Relaxed crystal structures

ZnMoO4 (C2/m), relaxed in r2SCAN:
{"group": "C2/m", "cell": {"a": 10.301, "b": 9.296, "c": 7.026, "beta": 107.11}, "sites": [["Zn", "4g", 0, 0.6811, 0], ["Zn", "4i", 0.2975, 0, 0.6426], ["Mo", "4h", 0, 0.7496, 0.5], ["Mo", "4i", 0.2306, 0, 0.0959], ["O", "8j", 0.5414, 0.1526, 0.3027], ["O", "4i", 0.359, 0, 0.9607], ["O", "8j", 0.6346, 0.3444, 0.029], ["O", "4i", 0.3018, 0, 0.3565], ["O", "8j", 0.6418, 0.3553, 0.6091]]}

Cs2Mo3O10 (C2/c), relaxed in r2SCAN:
{"group": "C2/c", "cell": {"a": 14.552, "b": 8.533, "c": 9.506, "beta": 97.04}, "sites": [["Cs", "8f", 0.178, 0.4226, 0.6616], ["Mo", "4e", 0, 0.2684, 0.25], ["Mo", "8f", 0.1051, 0.0662, 0.0249], ["O", "8f", 0.9762, 0.0688, 0.0961], ["O", "8f", 0.1159, 0.2067, 0.184], ["O", "8f", 0.1927, 0.9356, 0.0789], ["O", "8f", 0.1418, 0.1864, 0.8987], ["O", "8f", 0.0473, 0.3939, 0.38]]}

Na2Mo3O10 (C2/c), relaxed in r2SCAN:
{"group": "C2/c", "cell": {"a": 13.765, "b": 7.995, "c": 7.909, "beta": 99.59}, "sites": [["Na", "8f", 0.177, 0.4321, 0.6691], ["Mo", "4e", 0, 0.3186, 0.25], ["Mo", "8f", 0.1067, 0.0886, -0.0097], ["O", "8f", 0.9694, 0.1065, 0.0781], ["O", "8f", 0.1193, 0.2636, 0.1551], ["O", "8f", 0.2205, 0.9951, 0.0522], ["O", "8f", 0.1125, 0.1874, 0.8002], ["O", "8f", 0.0649, 0.4499, 0.3987]]}

MgMo2O7 (C2/c), relaxed in r2SCAN:
{"group": "C2/c", "cell": {"a": 8.924, "b": 10.622, "c": 9.261, "beta": 109.51}, "sites": [["Mg", "4e", 0, 0.1567, 0.25], ["Mo", "8f", 0.1555, 0.1413, 0.6821], ["O", "4e", 0, 0.7818, 0.25], ["O", "8f", 0.0994, 0.1511, 0.4844], ["O", "8f", 0.1597, 0.2901, 0.2336], ["O", "8f", 0.1615, 0.0151, 0.2375]]}

ZnMo2O7 (P21/c), relaxed in r2SCAN:
{"group": "P2_1/c", "cell": {"a": 8.125, "b": 5.693, "c": 14.917, "beta": 114.88}, "sites": [["Zn", "4e", 0.0161, 0.1282, 0.4093], ["Mo", "4e", 0.2469, 0.6287, 0.3644], ["Mo", "4e", 0.2911, 0.133, 0.1298], ["O", "4e", 0.1005, 0.6147, 0.2403], ["O", "4e", 0.1374, 0.1355, 0.5668], ["O", "4e", 0.1782, 0.6339, 0.5991], ["O", "4e", 0.1995, 0.1051, 0.9264], ["O", "4e", 0.2043, 0.6142, 0.9125], ["O", "4e", 0.3509, 0.1758, 0.2523], ["O", "4e", 0.4903, 0.6287, 0.3864]]}

K2Mo3O10 (Pnma), relaxed in r2SCAN:
{"group": "Pnma", "cell": {"a": 13.002, "b": 7.579, "c": 9.133}, "sites": [["K", "4c", 0.0793, 0.25, 0.5286], ["K", "4c", 0.262, 0.25, 0.9217], ["Mo", "4c", 0.8857, 0.25, 0.153], ["Mo", "8d", 0.0903, -0.0047, 0.1484], ["O", "8d", 0.925, 0.0143, 0.0988], ["O", "4c", 0.0687, 0.25, 0.1356], ["O", "4c", 0.9271, 0.25, 0.9059], ["O", "4c", 0.9021, 0.25, 0.3397], ["O", "4c", 0.7565, 0.25, 0.1204], ["O", "8d", 0.0705, -0.0407, 0.3324], ["O", "8d", 0.2216, -0.0021, 0.13]]}
